Relaxed structures: amorphous Bi51Pb49 oxide

A learned potential made each cell by melting and quenching, and DFT then relaxed it at 0 K.

A cell of the glass, with its volume free (Bi22O54Pb21), relaxed in r2SCAN+rVV10:
97
Lattice="12.4897 0 0 0 12.4897 0 0 0 12.4897" pbc="T T T"
O 2.47 12.062 0.037
Bi 0.203 6.829 0.06
Pb 4.629 12.351 0.327
O 12.053 1.616 0.386
O 10.457 11.06 0.599
Bi 10.237 3.045 0.75
O 12.041 4.781 0.686
O 2.209 7.232 0.701
Pb 6.76 5.469 0.85
O 4.982 7.351 1.026
O 9.116 1.176 1.052
O 1.5 3.132 1.596
Bi 3.723 3.279 1.568
O 4.566 10.453 1.662
Pb 6.972 2.074 1.762
O 8.452 4.021 1.804
Bi 6.107 8.883 1.923
Pb 0.785 0.891 2.14
O 4.227 1.283 2.112
O 12.062 7.306 2.076
Bi 9.487 11.945 2.234
O 5.768 4.153 2.333
Bi 9.706 7.014 2.285
Pb 3.276 6.829 2.612
O 7.454 6.967 2.6
O 10.987 3.079 2.694
Bi 0.239 4.262 2.935
Pb 12.332 9.283 2.971
O 11.247 0.031 3.171
Bi 3.261 10.244 3.434
O 2.011 8.486 3.475
O 10.002 8.713 3.461
O 4.791 8.547 3.561
O 3.28 3.477 3.705
O 9.957 5.636 3.875
O 8.24 2.134 3.984
Bi 8.165 4.356 3.988
O 0.548 2.502 4.156
Pb 4.084 0.951 4.443
Bi 4.757 4.463 4.82
O 7.269 9.572 4.781
O 6.15 12.431 4.752
Pb 11.08 1.517 4.881
Pb 6.702 7.355 5.074
O 3.977 10.654 5.405
O 5.371 2.554 5.54
Bi 9.306 9.719 5.553
Bi 7.431 1.271 5.736
O 8.869 12.058 5.935
O 0.437 0.575 5.985
Pb 1.682 2.652 6.13
O 8.955 4.227 6.139
O 3.393 5.265 6.232
Pb 10.43 5.991 6.245
Bi 5.893 10.502 6.222
Pb 3.2 7.523 6.278
O 8.779 7.61 6.296
O 5.397 8.385 6.663
O 0.044 3.718 7.097
O 8.409 9.936 7.619
O 11.149 10.948 7.551
Pb 7.537 4.348 7.921
Bi 0.405 12.192 7.878
O 1.317 10.056 7.955
Pb 4.287 0.783 8.058
Bi 10.823 3.008 8.219
Bi 9.329 11.817 8.192
Pb 7.852 7.914 8.446
O 9.295 5.653 8.454
O 2.575 7.383 8.482
O 11.229 0.967 8.728
Bi 1.385 5.589 8.801
O 2.993 2.214 9.014
Bi 3.038 9.651 9.002
O 12.044 6.687 9.126
O 8.509 2.958 9.35
Pb 11.889 9.237 9.337
O 5.771 1.768 9.399
O 3.383 11.871 9.659
O 11.556 3.942 9.989
O 9.5 7.997 9.982
Bi 10.396 5.918 10.225
O 9.745 10.798 10.235
Pb 4.423 3.383 10.363
Bi 7.499 1.606 10.598
Bi 2.057 0.706 10.711
O 0.209 11.396 10.781
O 1.862 5.614 10.889
O 2.155 9.076 10.857
Pb 10.896 0.185 11.296
Pb 3.516 7.211 11.384
Pb 0.78 3.441 11.749
O 3.538 1.974 11.819
O 11.472 8.724 11.818
Bi 9.504 9.392 11.754
O 6.652 2.896 11.974
Pb 1.052 10.254 12.447

A cell of the glass, with its volume free (Bi22O54Pb21), relaxed in r2SCAN+rVV10:
97
Lattice="12.6723 0 0 0 12.6723 0 0 0 12.6723" pbc="T T T"
O 9.715 11.07 0.122
O 1.911 0.428 0.165
O 9.976 2.586 0.177
O 4.214 9.991 0.281
Bi 10.815 9.278 0.419
Pb 12.64 12.148 0.939
Bi 1.623 2.497 1.139
O 3.631 7.329 1.325
O 9.219 8.251 1.319
O 8.306 0.479 1.438
Bi 3.9 5.285 1.404
Bi 7.968 11.018 1.58
O 12.521 1.55 1.707
O 6.028 5.12 1.687
Bi 9.705 6.012 1.734
O 5.859 11.788 1.772
Pb 5.093 8.843 2.003
Bi 6.43 1.468 2.379
Pb 10.371 2.28 2.395
O 11.202 4.406 2.422
O 11.156 10.006 2.521
O 2.988 1.811 2.595
Bi 3.291 12.021 2.608
O 1.18 11.497 2.704
O 7.909 3.038 2.872
O 1.46 3.965 2.911
O 11.082 7.053 3.019
O 3.457 9.833 3.138
O 8.424 6.028 3.331
Pb 1.008 9.367 3.308
Bi 6.683 4.604 3.651
Bi 9.95 8.734 3.68
Bi 12.585 5.127 3.818
O 3.982 5.179 3.766
O 5.253 2.757 3.924
O 6.967 0.445 4.23
Bi 3.187 3.205 4.285
O 3.491 12.221 4.719
O 12.073 3.654 5.291
Bi 8.904 1.118 5.381
O 11.273 9.054 5.355
O 1.583 9.97 5.426
Pb 3.916 10.136 5.469
Pb 4.154 6.516 5.615
O 6.351 6.897 5.609
Pb 5.411 0.93 5.79
O 10.021 12.107 5.992
Bi 8.204 6.037 6.115
Pb 1.172 11.946 6.276
Pb 0.237 8.303 6.676
O 4.488 4.751 6.805
O 5.691 11.481 6.803
O 7.434 1.225 6.886
Bi 10.181 10.276 7.027
O 9.81 2.373 7.129
Bi 11.14 4.156 7.09
O 8.64 7.775 7.203
Pb 6.526 8.846 7.384
O 12.337 10.43 7.512
O 7.548 4.789 7.716
O 2.88 11.409 7.69
O 0.267 5.572 7.775
Pb 1.8 3.962 8.336
O 12.194 2.923 8.441
Pb 8.022 2.629 8.514
Bi 11.258 0.831 8.56
O 11.312 8.027 8.636
Bi 4.737 11.901 8.569
Bi 5.354 5.095 8.69
O 5.794 7.155 8.803
Pb 2.676 9.156 9.045
O 10.283 11.339 9.079
O 3.242 5.678 9.172
O 4.85 9.935 9.337
Pb 9.052 7.46 9.444
O 7.722 9.291 9.356
Bi 12.153 6.152 9.693
Pb 12.028 9.922 9.847
O 10.002 1.801 9.974
O 1 4.564 10.347
O 12.527 0.648 10.397
O 0.916 7.441 10.424
Pb 2.047 0.225 10.613
Bi 8.652 10.821 10.605
O 2.061 10.661 10.666
Pb 5.726 8.342 10.837
O 3.436 8.087 10.919
O 9.89 9.121 10.95
Bi 2.584 6.018 11.123
Pb 11.758 2.713 11.171
O 4.726 5.173 11.921
Bi 8.504 1.331 12.083
Pb 6.851 4.745 12.241
O 7.08 10.544 12.342
Pb 5.214 11.795 12.324
O 6.842 2.561 12.433
Pb 2.232 9.228 12.456

A cell of the glass, with its volume free (Bi22O54Pb21), relaxed in r2SCAN+rVV10:
97
Lattice="12.4309 0 0 0 12.4309 0 0 0 12.4309" pbc="T T T"
Bi 4.882 4.393 0.198
O 5.531 7.324 0.541
O 3.083 5.381 0.66
Pb 5.008 10.304 0.849
O 1.64 1.11 1.252
O 2.463 8.269 1.366
O 7.027 11.164 1.417
Bi 7.522 7.556 1.703
Bi 1.944 3.383 1.766
Pb 6.079 0.785 1.861
Pb 9.111 10.621 1.881
O 4.251 3.255 2.078
Pb 11.749 5.939 2.075
Bi 11.037 1.368 2.307
O 6.823 5.655 2.253
O 9.482 6.426 2.27
O 4.263 11.945 2.313
O 12.166 3.28 2.442
Pb 4.128 7.131 2.363
O 5.262 9.068 2.729
Bi 1.2 9.257 2.68
Bi 2.178 0.215 3.056
Bi 8.452 4.553 3.067
O 9.457 12.361 3.134
O 1.553 4.798 3.471
O 0.25 7.557 3.544
O 12.307 0.204 3.566
O 2.375 2.233 3.724
O 6.542 3.784 4.115
O 11.095 5.215 4.098
O 10.469 2.167 4.246
Bi 4.318 3.409 4.247
O 2.564 9.354 4.251
Pb 4.634 10.313 4.395
Bi 12.407 3.635 4.627
Pb 1.927 6.516 4.825
O 8.451 5.577 4.927
Pb 10.184 7.06 4.969
Pb 10.543 0.121 5.106
O 5.119 1.644 5.081
Bi 6.353 5.925 5.558
Pb 7.233 2.355 5.695
O 5.486 8.57 5.78
O 0.744 5.287 6.25
Pb 1.554 11.166 6.66
O 6.571 4.216 6.867
O 7.477 6.955 7.077
O 4.433 5.867 7.18
O 10.82 6.814 7.215
Bi 6.896 9.049 7.235
Bi 4.377 0.86 7.295
Bi 3.632 7.94 7.359
O 3.638 2.864 7.565
O 11.758 0.994 7.902
O 6.339 1.656 7.942
O 2.098 0.439 7.973
Bi 1.171 2.324 8.018
O 6.077 11.092 8.017
Pb 7.847 12.418 8.044
Bi 10.554 9.051 8.122
O 3.021 10.141 8.052
O 0.109 10.37 8.112
Bi 0.156 6.017 8.219
Bi 5.058 4.301 8.43
Pb 9.822 2.626 8.51
Pb 8.823 5.834 8.474
O 5.36 8.405 8.585
O 11.661 3.983 8.89
O 2.348 7.504 9.08
O 9.129 7.977 9.436
O 10.032 10.915 9.383
O 4.394 0.558 9.537
O 11.909 8.128 9.475
Pb 4.624 10.633 9.622
Bi 11.796 12.213 9.647
Pb 1.354 9.427 9.773
O 1.114 2.211 10.138
O 7.099 5.572 10.165
O 7.659 0.177 10.284
O 8.547 3.081 10.276
O 10.643 1.458 10.375
Bi 5.889 1.669 10.558
O 1.164 5.239 10.586
O 4.424 5.898 10.713
Bi 6.183 7.356 10.84
Pb 8.373 10.522 10.943
Bi 12.127 3.777 10.971
O 10.412 5.481 11.002
Bi 2.534 6.659 11.366
Pb 10.381 7.648 11.368
Pb 2.751 0.945 11.456
O 3.946 2.859 11.472
Pb 9.01 1.336 11.83
Pb 8.443 4.714 11.789
O 8.128 7.295 12.1
O 5.328 0.458 12.203
O 9.702 11.543 12.341

A cell of the glass, with its volume free (Bi22O54Pb21), relaxed in r2SCAN+rVV10:
97
Lattice="12.7164 0 0 0 12.7164 0 0 0 12.7164" pbc="T T T"
Bi 4.611 9.856 0.311
O 2.497 10.568 0.342
O 12.583 5.108 0.506
O 1.259 8.036 0.799
O 11.071 1.979 0.996
O 5.249 3.018 1.023
Pb 7.611 11.159 1.01
Pb 3.086 6.907 1.139
O 9.448 9.4 1.151
O 0.957 0.004 1.364
Pb 12.014 7.073 1.36
O 5.149 11.498 1.439
O 6.591 9.236 1.596
O 10.86 12.052 1.649
Pb 11.795 3.734 2.114
O 3.59 8.846 2.144
Bi 9.719 0.944 2.387
Pb 5.506 1.059 2.35
Bi 2.955 3.752 2.362
Bi 1.672 9.884 2.403
O 1.041 2.86 2.693
O 2.018 5.97 2.845
Bi 10.469 10.177 2.824
Bi 7.294 7.794 2.912
O 3.404 1.656 3.068
Bi 1.484 0.684 3.31
O 2.731 11.508 3.408
O 9.051 11.551 3.518
O 9.085 8.552 3.779
Bi 4.771 10.528 3.943
O 10.956 1.541 3.961
O 6.207 2.306 4.339
O 3.672 4.291 4.303
O 1.836 8.682 4.35
Bi 7.516 4.146 4.614
O 6.333 8.648 4.563
Bi 2.575 6.718 4.776
O 5.767 12.232 4.806
Pb 7.778 0.541 5.143
Pb 10.074 7.019 5.125
O 7.97 6.22 5.392
Pb 10.876 3.235 5.473
Bi 4.482 2.782 5.562
Pb 11.729 12.365 5.625
O 8.699 3.023 5.9
Pb 8.109 9.945 5.899
O 0.98 6.125 5.98
O 3.993 10.458 5.961
O 6.003 4.252 6.129
Pb 6.077 7.012 6.375
O 10.079 8.806 6.365
Pb 1.892 9.977 6.381
Pb 1.199 2.14 6.619
O 1.067 12.561 6.617
O 11.679 1.625 6.702
Pb 4.906 12.16 7.112
O 7.388 12.622 7.234
O 7.311 8.452 7.441
O 10.604 11.632 7.407
O 0.137 3.949 7.799
Bi 12.507 6.035 7.774
O 2.994 8.582 7.877
O 4.423 3.116 8.026
Pb 10.793 9.606 8.234
Bi 6.458 3.589 8.362
Bi 3.423 6.441 8.44
O 2.791 11.479 8.531
Pb 9.047 12.606 8.638
O 1.309 1.687 8.816
O 6.185 5.602 8.776
O 5.563 10.443 8.886
O 8.735 10.361 8.887
Bi 0.897 12.3 8.931
O 1.343 6.567 9.069
Bi 7.124 9.068 9.462
Bi 12.274 3.029 9.637
Bi 3.605 9.736 9.596
O 4.637 7.646 9.792
O 11.8 5.165 9.97
Pb 3.394 2.897 10.155
O 3.539 5.17 10.312
O 5.91 3.315 10.612
Bi 6.153 12.341 10.608
O 1.157 3.623 10.852
Pb 5.554 5.898 10.917
O 1.21 12.478 11.149
Bi 0.707 5.715 11.244
O 4.356 11.559 11.298
O 7.073 10.669 11.465
Pb 0.911 9.358 11.638
Pb 10.188 9.27 11.809
O 11.751 7.702 11.975
O 6.719 0.814 12.338
Bi 6.861 2.893 12.446
O 11.966 10.531 12.435
Pb 2.885 0.116 12.561
Bi 12.084 0.029 12.652

A cell of the glass, with its volume free (Bi22O54Pb21), relaxed in r2SCAN+rVV10:
97
Lattice="12.6348 0 0 0 12.6348 0 0 0 12.6348" pbc="T T T"
O 7.367 0.301 0.097
O 1.053 1.656 0.071
Pb 12.316 8.37 0.13
O 4.666 11.049 0.236
O 0.223 6.173 0.378
O 9.218 10.581 0.484
O 2.93 3.773 0.924
O 9.959 5.241 1.245
Pb 10.006 2.994 1.333
O 2.391 9.685 1.341
O 3.442 6.587 1.649
Bi 9.241 8.621 1.572
Pb 3.057 11.804 1.736
O 12.033 3.469 1.975
O 11.225 8.073 2.051
O 7.247 11.176 2.232
Bi 9.243 12.003 2.212
Pb 1.293 2.474 2.291
Bi 12.234 5.746 2.37
Bi 3.639 4.998 3.055
O 9.897 10.187 3.07
O 1.576 4.633 3.208
Bi 8.45 5.403 3.186
O 1.021 7.588 3.154
O 9.059 3.27 3.274
Bi 2.973 8.331 3.349
Pb 12.265 9.73 3.544
O 4.279 11.218 3.507
O 8.605 7.66 4.024
Bi 6.291 11.971 3.963
Pb 6.438 8.371 4.249
O 1.429 12.053 4.3
O 10.204 5.571 4.436
O 8.741 12.43 4.38
O 3.482 6.512 4.556
Pb 12.268 0.577 4.881
O 7.414 4.77 4.959
Bi 3.171 0.2 5.111
O 6.852 10.367 5.122
Pb 7.891 2.544 5.179
O 11.633 8.237 5.222
O 11.438 11.231 5.227
Bi 0.757 6.974 5.438
O 2.025 8.762 5.399
Bi 9.363 10.751 5.522
Bi 11.453 3.868 5.616
Bi 9.818 7.17 5.821
O 1.861 1.834 5.917
Pb 3.301 3.602 6.055
O 6.405 7.637 6.254
O 9.689 3.047 6.38
Bi 6.232 5.567 6.664
O 11.424 5.663 6.784
O 3.047 11.722 6.831
Pb 3.462 7.898 7.021
O 12.471 0.351 7.193
Bi 0.985 10.816 7.273
O 9.42 11.876 7.399
O 2.112 4.557 7.543
O 12.221 3.137 7.57
O 7.18 3.274 7.594
O 1.197 7.295 7.62
O 8.043 5.958 7.794
O 4.306 2.85 7.932
Bi 1.265 1.819 8.146
Bi 10.633 0.987 8.228
O 2.621 9.563 8.332
Pb 9.064 4.056 8.52
Pb 0.265 5.288 8.516
O 5.342 6.109 8.746
Bi 6.195 1.857 8.766
O 1.633 12.172 9.019
O 12.471 10.06 9.137
Pb 9.483 10.371 9.142
Pb 3.659 11.319 9.239
Bi 3.949 4.54 9.411
Pb 7.11 7.14 9.538
Pb 1.21 8.476 9.723
O 12.348 1.454 9.825
O 8.219 1.899 9.823
O 10.59 12.124 9.848
O 5.536 3.191 10.282
O 7.968 11.505 10.481
Pb 0.142 11.839 10.73
O 2.067 3.598 10.816
O 7.838 5.579 10.974
O 2.52 10.16 10.98
Bi 8.985 0.581 11.276
Pb 12.559 3.042 11.417
O 4.631 5.402 11.606
Pb 10.076 5.819 11.683
Pb 3.137 2.067 12.033
Pb 6.447 4.251 12.071
O 10.14 7.943 12.192
Bi 3.707 9.241 12.404
Bi 2.655 5.596 12.457
Bi 7.018 10.903 12.488
